Relaxed surfaces of Pd3S (Cmcm)

Miller indices refer to the conventional cell with roughly a = 7.5 Å, b = 5.4 Å, c = 6.1 Å. A slab's termination, or an adsorbate's site, needn't be the most stable one. Unless it was free, the lattice is the bulk crystal's, which may come from another functional.

A (101) slab (60 Pd and 20 S atoms), relaxed in r2SCAN with the first 28 atoms held:
80
Lattice="9.7577 0 0 0 10.7051 0 0 0 25.4238" pbc="T T F"
S 2.491 1.027 11.034
S 7.37 1.65 11.034
S 2.491 6.379 11.034
S 7.37 7.002 11.034
Pd 6.293 3.506 11.973
Pd 1.414 4.523 11.973
Pd 6.293 8.858 11.973
Pd 1.414 9.876 11.973
Pd 8.423 0 12.243
Pd 3.544 2.676 12.243
Pd 8.423 5.353 12.243
Pd 3.544 8.029 12.243
Pd 5.674 0.829 12.512
Pd 0.795 1.847 12.512
Pd 5.674 6.182 12.512
Pd 0.795 7.199 12.512
S 9.475 3.703 13.451
S 4.597 4.326 13.451
S 9.475 9.055 13.451
S 4.597 9.678 13.451
Pd 3.519 0.829 14.389
Pd 8.398 1.847 14.389
Pd 3.519 6.182 14.389
Pd 8.398 7.199 14.389
Pd 0.771 0 14.659
Pd 5.649 2.676 14.659
Pd 0.771 5.353 14.659
Pd 5.649 8.029 14.659
S 6.338 4.16 6.93
S 1.459 9.221 6.93
Pd 5.374 6.109 7.539
Pd 0.495 7.272 7.539
Pd 8.471 4.98 7.583
Pd 3.593 8.401 7.583
Pd 4.839 0.444 7.869
Pd 9.717 2.232 7.869
Pd 4.352 3.521 7.885
Pd 9.231 9.861 7.885
S 0.905 4.311 8.119
S 5.783 9.071 8.119
Pd 2.693 5.745 8.186
Pd 7.572 7.637 8.186
Pd 2.136 0.066 8.41
Pd 7.014 2.61 8.41
Pd 2.036 2.814 9.589
Pd 6.915 10.568 9.589
Pd 6.837 5.21 9.763
Pd 0.176 5.781 9.803
Pd 5.055 7.601 9.803
Pd 1.958 8.172 9.763
Pd 0.035 0.618 10.02
Pd 4.914 2.058 10.02
Pd 8.891 3.254 10.405
Pd 4.059 4.837 10.373
Pd 8.938 8.544 10.373
Pd 4.012 10.127 10.405
Pd 2.877 3.475 14.926
Pd 7.772 4.552 14.949
Pd 2.893 8.829 14.949
Pd 7.756 9.907 14.926
S 6.694 1.052 15.929
S 1.815 1.624 15.929
S 6.693 6.408 15.93
S 1.814 6.973 15.93
Pd 0.753 3.494 16.822
Pd 5.633 4.533 16.818
Pd 0.754 8.848 16.818
Pd 5.631 9.887 16.822
Pd 7.739 2.733 17.092
Pd 2.859 5.289 17.089
Pd 7.738 8.092 17.089
Pd 2.86 10.648 17.092
Pd 9.694 0.796 17.186
Pd 4.816 1.881 17.186
Pd 9.69 6.152 17.189
Pd 4.811 7.229 17.189
S 4.05 3.747 18.222
S 8.927 4.282 18.223
S 4.048 9.099 18.223
S 8.929 9.634 18.222
